Relaxed structures: amorphous SiO2/HfO2 with an oxide layer of 50% Bi and 50% Ti

Each slab has the added oxide between SiO2 below and HfO2 above. Learned potentials melted, quenched and relaxed it. DFT then relaxed only its middle, for up to 12 steps.

A slab (Bi4Hf24O110Si24Ti4), relaxed in r2SCAN:
166
Lattice="10.5 0 0 0 10.5 0 0 0 29" pbc="T T F"
O 6.931 1.698 5.026
O 6.355 4.455 5.256
O 7.755 9.486 5.25
O 8.863 3.273 5.375
O 6.727 7.056 5.525
O 9.401 7.14 5.613
Si 7.271 3.165 5.67
Si 6.895 0.259 5.828
O 5.298 10.439 5.83
O 0.881 2.665 5.863
O 4.234 6.1 5.94
Si 8.002 7.991 5.912
Si 5.842 5.8 6.071
O 1.516 6.285 6.079
O 3.029 1.208 6.448
Si 10.006 3.238 6.512
O 3.01 3.944 6.47
Si 10.464 6.344 6.619
Si 2.876 5.554 6.664
Si 2.219 2.569 6.782
Si 4.367 0.51 7.033
O 10.113 4.796 6.958
O 7.133 3.147 7.283
O 7.339 0.576 7.386
O 8.03 8.326 7.497
O 6.109 5.636 7.658
O 9.803 2.257 7.831
O 5.075 1.674 7.936
O 10.271 7.116 8.043
O 4.183 9.731 7.995
Si 6.678 1.872 8.153
O 2.779 5.827 8.264
O 1.797 2.549 8.362
Si 8.895 7.682 8.701
Si 0.442 1.948 9.026
Si 6.141 6.457 9.059
O 5.179 7.763 9.217
O 0.987 0.458 9.441
O 7.722 6.689 9.382
Si 4.529 9.233 9.471
Si 3.57 5.176 9.594
O 6.731 2.342 9.697
O 3.698 3.562 9.659
O 5.214 5.409 9.908
O 9.37 8.606 9.907
O 3.074 9.4 10.225
O 5.735 10.06 10.203
O 10.402 2.609 10.393
Ti 5.191 3 10.537
Si 1.792 10.313 10.722
O 2.838 5.669 10.917
O 0.771 7.098 11.14
O 4.624 1.504 11.323
Si 10.18 8.281 11.272
O 0.609 9.554 11.536
Si 5.579 0.224 11.706
O 2.304 0.817 11.886
Si 9.952 2.812 11.945
Si 2.103 6.662 11.944
O 8.351 2.89 12.089
O 5.593 3.912 12.132
O 10.489 4.26 12.438
O 3.16 7.777 12.439
O 9.09 7.904 12.4
O 5.084 9.44 12.542
O 6.689 0.94 12.632
O 5.571 6.697 12.555
O 0.031 1.739 13.016
Si 4.642 7.981 13.058
Si 5.704 5.2 13.17
O 1.685 5.954 13.322
Ti 7.099 2.611 13.355
O 2.318 3.434 13.407
Ti 1.618 0.938 13.572
Si 1.082 4.495 13.595
O 7.074 4.675 13.891
Si 8.888 8.138 13.986
O 8.786 9.729 14.197
O 1.52 9.766 14.163
O 4.652 5.045 14.414
O 5.425 2.66 14.72
Ti 3.65 3.287 14.704
O 4.768 8.078 14.653
O 7.773 7.32 14.823
O 10.179 7.509 14.824
O 2.877 1.479 14.935
O 7.986 2.437 14.959
O 0.507 4.389 15.117
O 10.178 1.077 15.844
O 2.455 6.941 15.793
Hf 6.403 4.201 15.866
Bi 1.125 8.686 15.913
Bi 8.311 0.153 15.969
Hf 9.733 3.002 16.215
O 3.22 3.903 16.308
O 8.352 4.657 16.363
Hf 8.905 6.644 16.409
Hf 4.279 7.52 16.445
Bi 3.867 0.793 16.835
O 5.935 6.043 16.769
O 3.311 9.263 16.925
Hf 1.787 5.296 17.014
O 0.218 6.447 17.179
O 8.974 8.729 17.217
O 5.85 3.105 17.477
O 0.755 3.453 17.469
O 8.772 2.154 17.813
O 3.462 6.332 17.996
O 5.567 8.315 18.112
O 2.265 1.144 18.191
O 8.27 6.599 18.403
Hf 6.349 6.499 18.699
O 5.025 0.709 19.029
Hf 1.681 2.821 19.13
O 1.871 4.861 19.129
Hf 8.916 8.51 19.22
O 10.153 10.294 19.244
Hf 5.459 2.792 19.333
O 7.589 10.181 19.445
O 5.279 4.97 19.486
Hf 8.855 1.394 19.574
Hf 5.688 9.501 19.737
Bi 1.613 9.633 19.689
Hf 3.434 5.799 19.873
O 3.56 2.953 20.095
O 0.216 7.993 20.097
O 0.079 2.394 20.167
O 7.215 2.496 20.183
O 3.776 7.818 20.202
O 7.052 7.869 20.178
O 1.925 1.116 21.817
O 5.428 1.116 21.816
O 8.924 1.11 21.814
O 1.92 6.364 21.814
O 5.426 6.367 21.811
O 8.929 6.36 21.812
O 1.926 3.641 22.005
O 5.425 3.642 22.003
O 8.925 3.636 22.008
O 1.926 8.891 22.006
O 5.425 8.893 22.003
O 8.927 8.887 22.005
Hf 0.176 2.522 22.297
Hf 3.675 2.525 22.297
Hf 7.174 2.523 22.298
Hf 0.175 7.771 22.298
Hf 3.674 7.777 22.295
Hf 7.175 7.774 22.293
Hf 1.925 5.109 23.396
Hf 5.426 5.109 23.393
Hf 8.926 5.108 23.397
Hf 1.926 10.358 23.398
Hf 5.426 10.359 23.397
Hf 8.925 10.356 23.397
O 0.173 1.148 23.768
O 7.176 1.15 23.772
O 3.676 1.15 23.768
O 0.177 3.957 23.823
O 3.676 3.959 23.823
O 7.172 3.96 23.823
O 0.173 6.398 23.773
O 3.674 6.4 23.764
O 7.175 6.401 23.764
O 0.176 9.207 23.825
O 3.677 9.208 23.824
O 7.174 9.208 23.82

A slab (Bi4Hf24O110Si24Ti4), relaxed in r2SCAN:
166
Lattice="10.5 0 0 0 10.5 0 0 0 30" pbc="T T F"
O 0.493 5.216 5.499
O 2.573 7.153 5.687
O 10.473 7.84 5.942
O 10.097 2.412 6.103
Si 1.056 6.641 6.125
O 5.292 7.533 6.207
O 3.752 9.564 6.239
O 7.954 8.522 6.352
Si 0.107 3.94 6.491
Si 3.743 7.962 6.539
O 7.368 5.939 6.567
O 5.491 1.182 6.705
Si 6.806 7.455 6.822
O 10.063 10.273 6.829
Si 9.496 8.738 6.894
O 2.925 1.389 6.978
Si 4.159 0.345 7.131
O 8.011 1.134 7.239
Si 9.605 1.288 7.211
O 1.523 3.655 7.195
O 6.892 3.44 7.359
O 9.396 4.462 7.429
Si 6.64 1.864 7.636
Si 7.82 4.749 7.592
O 1.114 6.364 7.717
Si 2.595 2.684 7.869
O 3.295 7.754 8.104
O 3.906 3.559 8.188
O 6.683 7.696 8.434
O 9.544 8.254 8.456
O 10.08 1.79 8.705
O 5.128 5.672 8.656
O 4.412 10.347 8.668
Si 2.109 6.927 8.849
O 7.615 5.301 9.111
O 6.284 1.548 9.202
O 2.072 2.208 9.305
Si 4.027 4.717 9.309
Si 6.416 6.373 9.319
O 2.693 5.613 9.549
O 0.722 10.242 9.635
Si 0.735 1.372 9.744
Si 10.456 8.798 9.748
Si 5.308 0.44 9.89
O 1.253 7.786 9.898
O 6.251 9.912 10.748
O 4.348 4.253 10.842
O 6.23 6.693 10.867
O 4.213 0.966 10.97
O 9.678 8.699 11.148
O 0.376 1.874 11.216
O 1.951 3.93 11.795
O 9.912 4.282 11.79
Si 3.364 4.632 12.122
Si 0.572 3.182 12.152
O 8.475 6.438 12.311
Si 6.875 6.759 12.336
O 3.35 9.243 12.254
Si 3.917 0.216 12.398
O 3.307 6.218 12.4
Si 6.598 9.832 12.352
Bi 1.911 7.755 12.564
O 6.631 8.275 12.846
O 8.026 10.433 12.763
Ti 9.466 9.313 12.918
Si 9.392 5.255 12.957
O 5.422 0.177 13.113
O 0.396 10.293 13.154
O 6.211 5.645 13.304
O 3.195 1.284 13.367
O 3.86 3.952 13.527
O 0.413 2.791 13.699
O 6.316 2.964 13.748
O 0.186 5.86 13.761
O 8.465 4.436 14.002
Ti 4.6 2.4 14.076
Si 6.848 4.421 14.18
O 9.618 8.235 14.397
O 1.836 7.945 14.706
Bi 0.847 1.068 14.789
Ti 0.12 6.936 15.267
O 4.347 2.551 15.816
O 6.653 4.737 15.761
O 9.519 0.66 15.858
O 4.215 10.236 15.861
O 9.265 6.105 16.164
Bi 3.214 8.44 16.352
Bi 3.021 4.728 16.562
Ti 8.24 4.71 16.709
O 1.368 6.33 16.731
O 8.822 2.991 16.834
O 1.963 2.873 16.861
O 1.897 10.075 16.936
Hf 3.432 1.138 16.987
Si 9.002 1.415 17.17
O 7.765 0.788 18.03
O 7.653 5.166 18.344
O 4.807 0.924 18.439
O 10.17 1.373 18.412
O 4.809 5.311 18.393
O 2.342 4.757 18.578
O 2.354 8.181 18.588
O 5.039 8.333 18.627
O 7.513 8.293 18.613
O 10.319 4.728 18.71
O 10.349 8.257 18.657
O 2.249 1.252 18.779
Hf 1.126 3.055 18.93
Hf 1.064 6.499 18.921
Hf 6.368 9.991 18.94
Hf 6.309 6.617 18.989
Hf 1.19 9.895 18.951
O 7.89 3.001 20.147
Hf 3.842 4.742 20.128
Hf 8.947 8.272 20.137
Hf 8.904 1.34 20.2
Hf 3.788 1.356 20.234
Hf 8.87 4.732 20.151
Hf 3.694 8.219 20.193
O 2.548 3.091 20.356
O 2.568 6.468 20.37
O 7.788 6.507 20.43
O 2.6 9.938 20.398
O 7.788 10.101 20.382
O 10.346 10.077 20.544
O 10.394 2.902 20.604
O 5.005 3.015 20.609
O 5.129 6.538 20.645
O 10.324 6.551 20.591
O 5.148 10.068 20.616
O 3.963 1.275 22.28
O 9.214 1.272 22.276
O 3.963 4.779 22.283
O 9.215 4.773 22.272
O 3.962 8.275 22.283
O 9.212 8.273 22.273
O 1.243 1.271 22.48
O 6.493 1.271 22.467
O 1.244 4.77 22.477
O 6.493 4.771 22.468
O 1.243 8.273 22.478
O 6.49 8.269 22.474
Hf 0.13 3.021 22.762
Hf 5.378 3.021 22.758
Hf 0.131 6.521 22.758
Hf 5.376 6.519 22.766
Hf 0.129 10.021 22.761
Hf 5.378 10.021 22.76
Hf 2.717 1.271 23.868
Hf 7.964 1.269 23.858
Hf 2.716 4.771 23.869
Hf 7.966 4.769 23.857
Hf 2.716 8.271 23.87
Hf 7.967 8.268 23.859
O 4.013 3.025 24.234
O 9.261 3.024 24.232
O 4.013 6.522 24.244
O 9.262 6.519 24.23
O 4.015 10.024 24.239
O 9.262 10.018 24.233
O 1.571 3.022 24.294
O 6.82 3.019 24.281
O 1.57 6.522 24.289
O 6.821 6.517 24.287
O 1.572 10.022 24.293
O 6.821 10.022 24.282

A slab (Bi4Hf24O110Si24Ti4), relaxed in r2SCAN:
166
Lattice="10.5 0 0 0 10.5 0 0 0 29" pbc="T T F"
O 1.396 0.926 5.123
O 4.021 1.155 5.165
O 2.792 8.955 5.17
O 6.609 2.054 5.319
O 0.823 3.657 5.429
Si 2.76 0.124 5.584
O 9.337 1.757 5.571
O 4.261 6.503 5.62
O 4.731 3.863 5.694
Si 0.438 2.083 5.814
Si 5.057 2.26 5.851
O 1.676 6.366 6.018
Si 2.963 7.455 6.001
O 9.622 5.495 6.23
Si 7.914 2.068 6.324
Si 0.707 5.04 6.367
Si 5.08 5.308 6.419
O 6.716 5.609 6.431
O 8.079 3.522 7.028
Si 8.201 5.135 7
O 2.84 0.066 7.203
O 0.707 1.94 7.396
O 7.493 1.018 7.515
O 5.08 1.998 7.464
O 3.342 8.028 7.478
O 5.368 9.921 7.778
O 1.086 4.467 7.88
O 4.499 5.243 7.948
Si 3.788 9.513 7.971
Si 6.01 0.874 8.193
O 8.447 5.785 8.457
Si 0.792 3.009 8.598
O 9.894 2.862 9.358
O 2.082 2.744 9.508
Si 4.792 5.171 9.542
O 3.441 9.557 9.533
O 9.466 0.165 9.845
O 5.939 0.838 9.803
O 6.185 6.018 9.775
Si 7.77 6.475 9.768
O 4.659 3.557 9.925
O 8.219 8.08 9.872
Si 9.367 1.725 10.371
Si 3.334 2.749 10.518
O 3.671 5.827 10.552
O 7.847 2.082 10.731
Si 8.867 9.369 10.684
O 3.519 1.236 11.019
Si 3.501 10.104 11.033
O 8.387 5.819 11.094
Si 6.762 0.971 11.217
O 7.628 10.07 11.52
O 10.204 1.987 11.729
O 10.076 8.931 11.696
O 2.954 3.609 11.839
O 2.187 9.521 11.773
O 4.799 9.578 11.833
Si 3.105 5.23 11.971
O 1.662 5.814 12.382
O 6.029 1.411 12.567
Si 8.308 5.452 12.648
Si 0.912 9.234 12.69
O 8.414 3.841 12.794
Si 9.718 2.858 13.008
O 4.165 5.415 13.176
O 6.989 6.062 13.395
O 9.629 6.062 13.373
O 0.434 3.813 13.478
Si 0.632 5.425 13.592
O 0.966 7.985 13.732
Ti 5.161 9.557 13.655
O 0.615 10.453 13.715
O 9.307 1.823 14.149
Bi 4.877 2.523 14.114
O 4.759 7.89 14.118
Bi 9.05 9.743 14.238
Ti 5.37 6.133 14.344
O 4.065 0.336 14.402
O 6.741 9.909 14.537
O 1.111 5.764 15.1
O 5.58 4.467 15.305
Ti 0.83 7.561 15.573
O 6.025 1.933 15.787
Bi 2.512 0.484 15.946
O 9.63 8.272 15.87
O 8.841 0.347 16.004
Ti 9.893 2.044 15.973
O 1.127 2.555 16.128
Bi 7.814 5.446 16.069
O 5.893 6.775 16.219
O 2.14 8.59 16.199
O 8.892 3.457 16.382
Hf 6.846 0.184 16.452
O 3.587 2.4 16.528
O 5.466 9.285 16.849
Hf 5.363 3.179 17.398
Si 5.393 7.789 17.427
O 8.43 6.559 17.693
O 10.025 1.65 17.844
O 0.606 7.148 17.764
Hf 2.074 3.381 17.851
O 7.064 4.445 17.947
O 3.776 4.582 17.868
O 3.297 10.267 17.859
O 7.106 1.76 18.04
O 3.89 7.387 17.995
O 7.72 9.663 18.018
O 0.407 9.702 18.134
O 0.258 4.296 18.207
Hf 9.303 8.411 18.159
Hf 2.135 8.554 18.347
Hf 8.862 3.224 18.501
O 6.201 7.441 18.806
O 4.72 2.304 19.022
O 1.953 1.873 19.131
Hf 0.251 0.687 19.529
Hf 3.766 5.828 19.504
Hf 0.369 5.927 19.495
Hf 7.383 6.01 19.512
Hf 7.452 0.457 19.591
Hf 3.785 0.7 19.576
O 2.101 7.115 19.799
O 9.258 7.222 19.818
O 2.155 4.605 19.922
O 8.973 1.892 20.002
O 8.988 4.66 19.985
O 9.147 9.837 20.031
O 5.564 10.22 20.002
O 5.583 5.029 20.052
O 2.07 9.916 20.063
O 0.327 0.616 21.678
O 3.836 0.616 21.68
O 7.326 0.616 21.681
O 0.331 5.867 21.678
O 3.834 5.865 21.679
O 7.328 5.866 21.679
O 0.331 3.336 21.867
O 3.833 3.335 21.869
O 7.335 3.336 21.871
O 0.327 8.587 21.881
O 3.83 8.586 21.878
O 7.325 8.585 21.88
Hf 2.082 4.45 22.156
Hf 5.583 4.453 22.156
Hf 9.082 4.45 22.157
Hf 2.078 9.698 22.162
Hf 5.578 9.703 22.168
Hf 9.075 9.699 22.165
Hf 0.329 1.863 23.261
Hf 3.831 1.864 23.263
Hf 7.331 1.865 23.265
Hf 0.327 7.11 23.267
Hf 3.829 7.111 23.267
Hf 7.325 7.11 23.268
O 2.079 0.564 23.634
O 5.579 0.568 23.644
O 9.076 0.565 23.637
O 2.078 5.811 23.634
O 5.58 5.813 23.638
O 9.079 5.813 23.636
O 2.08 3.006 23.681
O 5.581 3.01 23.682
O 9.083 3.008 23.687
O 2.078 8.254 23.69
O 5.576 8.257 23.696
O 9.075 8.254 23.692

A slab (Bi4Hf24O110Si24Ti4), relaxed in r2SCAN:
166
Lattice="10.5 0 0 0 10.5 0 0 0 29" pbc="T T F"
O 1.267 0.123 5.098
O 0.49 7.967 5.202
O 6.557 0.323 5.292
O 2.345 2.781 5.27
O 9.202 10.196 5.339
O 3.813 0.568 5.41
O 9.549 5.747 5.591
Si 2.338 1.19 5.727
O 5.148 8.707 5.699
Si 0.176 9.542 5.67
O 1.743 5.409 5.755
O 7.135 4.186 5.916
O 4.388 4.452 5.983
Si 0.481 6.482 5.988
O 7.004 6.656 6.011
Si 5.132 10.328 5.955
Si 2.765 4.144 6.125
Si 7.849 10.387 6.223
Si 8.097 5.47 6.292
Si 6.256 7.944 6.63
Si 5.749 4.013 6.806
O 7.51 8.94 6.894
O 1.971 1.234 7.311
O 0.181 9.492 7.284
O 5.652 2.505 7.36
O 7.8 0.941 7.485
O 5.297 0.058 7.581
O 0.517 6.892 7.562
O 2.685 3.723 7.695
O 8.501 5.274 7.867
O 5.387 7.601 7.961
Si 6.307 1.23 8.132
O 5.978 4.854 8.197
Si 2.272 2.344 8.441
Si 0.326 8.301 8.352
Si 7.399 5.067 9.027
O 0.833 2.657 9.183
O 1.637 8.475 9.318
O 9.564 8.182 9.385
Si 5.91 7.552 9.486
O 3.274 1.841 9.588
O 6.292 1.513 9.702
O 7.137 6.499 9.749
O 8.041 3.916 9.95
O 6.504 9.054 9.874
Bi 9.442 2.272 9.978
O 4.728 7.168 10.445
Si 1.905 8.747 10.92
Si 9.557 7.924 10.992
O 2.177 10.342 11.022
Si 2.891 1.28 11.083
Si 5.856 1.591 11.275
O 9.327 6.37 11.431
Si 6.869 9.331 11.423
O 0.451 8.44 11.623
O 4.388 1.091 11.698
O 8.417 8.865 11.689
O 6.023 3.11 11.79
O 2.978 7.92 11.755
O 6.843 0.412 11.88
O 1.97 2.274 11.928
O 9.849 2.583 12.008
Si 4.547 7.346 12.117
O 5.924 8.398 12.33
O 5.12 5.717 12.376
Si 6.01 4.45 12.753
O 7.633 4.787 12.92
Si 9.032 5.639 12.85
Ti 0.712 3.013 13.108
O 10.328 4.794 13.405
O 4.161 7.614 13.763
O 8.857 6.812 13.986
O 2.656 3.34 14.122
O 5.568 3.837 14.219
Bi 8.26 8.752 14.533
O 0.281 2.204 14.691
Si 4.862 7.893 15.143
Ti 3.923 2.976 15.177
O 6.045 9.114 15.242
Bi 7.48 3.083 15.312
O 5.432 1.568 15.48
O 5.781 6.572 15.494
Bi 0.008 5.986 15.771
O 9.014 4.574 16.23
O 7.815 0.99 16.344
O 2.853 1.797 16.297
Ti 1.085 2.596 16.335
O 3.972 4.563 16.291
O 8.857 8.071 16.315
O 3.805 8.177 16.315
Ti 6.124 0.181 16.364
O 1.23 4.334 16.36
Si 5.356 5.415 16.515
O 6.568 4.383 16.784
O 10.296 2.204 17.676
O 4.93 10.398 17.758
O 4.859 6.121 17.931
O 10.004 6.393 17.96
O 7.344 9.786 18.114
O 9.944 9.835 18.14
O 4.672 2.858 18.226
Hf 8.503 4.738 18.236
O 2.251 6.35 18.201
O 7.446 6.465 18.246
Hf 3.312 8.088 18.237
O 2.305 9.855 18.234
O 2.144 2.897 18.34
Hf 8.704 0.984 18.374
Hf 3.406 1.197 18.449
O 7.712 2.823 18.384
Hf 8.719 8.145 18.376
Hf 3.399 4.547 18.534
O 4.84 8.175 19.524
O 10.052 4.473 19.57
Hf 0.772 6.329 19.649
Hf 0.657 2.765 19.698
Hf 6.06 2.865 19.689
Hf 6.044 6.392 19.701
Hf 0.783 9.822 19.678
Hf 6.003 9.912 19.674
O 10.098 8.037 19.894
O 4.809 1.078 19.98
O 10.039 1.092 19.98
O 4.806 4.666 19.973
O 7.354 1.027 20.086
O 2.09 1.085 20.114
O 7.314 4.67 20.09
O 2.094 8.075 20.098
O 7.334 8.152 20.142
O 2.062 4.64 20.153
O 0.945 2.854 21.792
O 6.191 2.859 21.798
O 0.937 6.357 21.796
O 6.189 6.353 21.783
O 0.938 9.848 21.798
O 6.192 9.849 21.791
O 3.469 2.852 21.991
O 8.718 2.856 21.986
O 3.463 6.353 21.985
O 8.716 6.356 21.995
O 3.466 9.851 21.986
O 8.717 9.857 21.999
Hf 2.354 1.102 22.277
Hf 7.605 1.106 22.282
Hf 2.353 4.603 22.275
Hf 7.602 4.606 22.276
Hf 2.348 8.103 22.28
Hf 7.604 8.105 22.276
Hf 4.937 2.853 23.381
Hf 10.189 2.855 23.375
Hf 4.939 6.352 23.368
Hf 10.187 6.354 23.383
Hf 4.938 9.85 23.373
Hf 10.189 9.854 23.385
O 0.982 1.105 23.748
O 6.231 1.102 23.749
O 0.982 4.606 23.748
O 6.231 4.609 23.748
O 6.23 8.099 23.744
O 3.791 1.101 23.804
O 9.042 1.111 23.81
O 3.791 4.604 23.802
O 9.04 4.603 23.805
O 0.981 8.105 23.758
O 3.79 8.103 23.8
O 9.039 8.106 23.81

A slab (Bi4Hf24O110Si24Ti4), relaxed in r2SCAN:
166
Lattice="10.5 0 0 0 10.5 0 0 0 29" pbc="T T F"
O 7.506 3.908 5.001
O 5.923 6.235 5.191
O 10.264 2.8 5.279
Si 8.931 3.667 5.788
O 4.933 3.802 5.835
Si 6.281 4.722 5.763
O 3.517 6.931 5.82
O 5.306 8.948 5.833
O 1.143 0.468 5.909
O 2.437 2.69 5.915
O 4.754 1.205 6.127
O 9.44 5.187 6.098
Si 5.055 7.336 6.057
Si 0.943 2.064 6.194
O 1.452 8.335 6.315
Si 3.985 2.627 6.464
O 1.377 5.684 6.64
Si 2.263 7.018 6.823
Si 4.836 10.209 6.792
Si 1.723 9.815 6.894
O 8.547 2.899 7.17
O 3.308 9.922 7.219
O 6.855 5.044 7.252
Si 10.419 5.594 7.319
O 5.298 7.05 7.644
O 0.447 2.175 7.764
O 3.798 2.827 8.068
O 10.167 6.987 8.095
O 5.816 10.239 8.097
Si 6.586 6.3 8.236
Si 9.658 3 8.349
O 7.691 7.498 8.301
O 1.031 9.946 8.316
O 2.628 7.058 8.404
O 10.247 4.505 8.501
Si 9.057 7.555 9.11
O 9.412 9.061 9.483
Si 5.682 0.102 9.667
Si 3.797 2.642 9.652
Si 0.473 9.433 9.73
O 9.207 2.409 9.764
O 6.426 5.832 9.768
O 4.798 1.438 9.961
Si 2.306 6.948 9.995
O 2.229 2.664 10.218
O 1.197 8.074 10.23
O 7.175 0.309 10.26
O 1.805 5.41 10.254
O 8.885 6.626 10.415
O 4.12 4.004 10.55
O 4.97 9.483 10.607
Si 2.509 4.131 10.924
Si 7.587 5.791 10.907
O 0.486 10.448 10.973
O 7.939 4.24 11.066
O 3.467 7.172 11.115
Si 8.904 2.992 11.242
Si 7.538 0.425 11.836
O 10.267 3.31 12.029
O 8.033 1.944 12.132
Si 4.83 9.718 12.226
O 7.165 6.337 12.344
O 8.737 10.001 12.357
Si 10.388 10.064 12.456
O 2.167 4.169 12.552
O 6.16 0.103 12.656
Si 3.915 7.045 12.68
O 3.449 10.368 12.66
O 0.062 5.79 12.761
O 0.283 8.584 12.928
O 4.605 5.611 12.952
O 5.037 8.253 12.974
Si 0.536 4.308 13.077
O 0.426 0.736 13.433
Ti 6.651 5.24 13.772
O 2.769 7.282 13.768
O 5.645 3.609 13.947
Ti 3.803 4.096 13.978
Bi 9.595 7.171 13.962
O 8.27 4.524 14.193
O 3.516 2.301 14.282
Bi 2.335 0.443 14.409
O 0.476 3.735 14.581
Bi 9.119 2.605 14.898
O 6.355 6.531 14.973
Bi 5.61 1.765 15.207
Ti 5.699 8.241 15.314
O 0.591 6.617 15.375
Ti 1.934 7.746 15.392
O 4.016 9.138 15.541
O 0.897 9.235 15.522
O 7.061 9.322 15.485
O 3.67 4.731 15.56
O 7.219 2.918 15.991
O 4.918 2.486 17.041
O 9.483 2.889 17.075
O 5.648 7.977 17.19
O 9.185 0.192 17.319
O 2.293 8.032 17.251
O 9.185 8.187 17.295
O 2.084 2.917 17.352
O 9.186 5.385 17.416
O 2.222 0.114 17.456
O 5.691 0.068 17.47
O 5.722 5.133 17.499
O 2.108 5.424 17.499
Hf 3.787 4.152 17.606
Hf 7.529 4.201 17.559
Hf 0.386 9.406 17.581
Hf 7.5 9.396 17.607
Hf 3.933 9.388 17.672
Hf 0.482 4.171 17.762
O 7.373 2.678 18.832
Hf 5.561 1.541 18.885
Hf 9.187 1.525 18.854
Hf 2.167 1.577 18.9
Hf 5.692 6.686 18.885
Hf 2.201 6.804 18.939
Hf 9.178 6.835 18.87
O 7.379 7.937 19.046
O 0.473 7.973 19.047
O 3.981 7.955 19.116
O 0.367 2.744 19.205
O 3.898 2.752 19.217
O 0.385 0.2 19.288
O 3.932 0.2 19.348
O 7.493 0.182 19.318
O 3.919 5.439 19.319
O 7.461 5.433 19.346
O 0.397 5.456 19.372
O 2.173 1.333 21.02
O 5.674 1.337 21.02
O 9.174 1.332 21.022
O 2.172 6.58 21.005
O 5.67 6.584 21.004
O 9.176 6.581 21.008
O 2.173 4.051 21.205
O 5.675 4.056 21.207
O 9.177 4.051 21.203
O 2.172 9.306 21.212
O 5.674 9.309 21.215
O 9.172 9.305 21.212
Hf 0.425 5.168 21.486
Hf 3.923 5.167 21.486
Hf 7.426 5.167 21.484
Hf 0.423 10.42 21.503
Hf 3.923 10.42 21.503
Hf 7.424 10.421 21.505
Hf 2.174 2.583 22.603
Hf 5.675 2.585 22.602
Hf 9.176 2.585 22.602
Hf 2.172 7.826 22.594
Hf 5.672 7.827 22.594
Hf 9.173 7.829 22.595
O 0.426 1.286 22.979
O 3.924 1.285 22.978
O 7.424 1.288 22.979
O 0.423 3.73 23.021
O 3.922 3.728 23.019
O 7.427 3.73 23.017
O 0.426 6.531 22.963
O 3.921 6.53 22.962
O 7.421 6.533 22.957
O 0.421 8.973 23.025
O 3.921 8.971 23.023
O 7.424 8.973 23.027
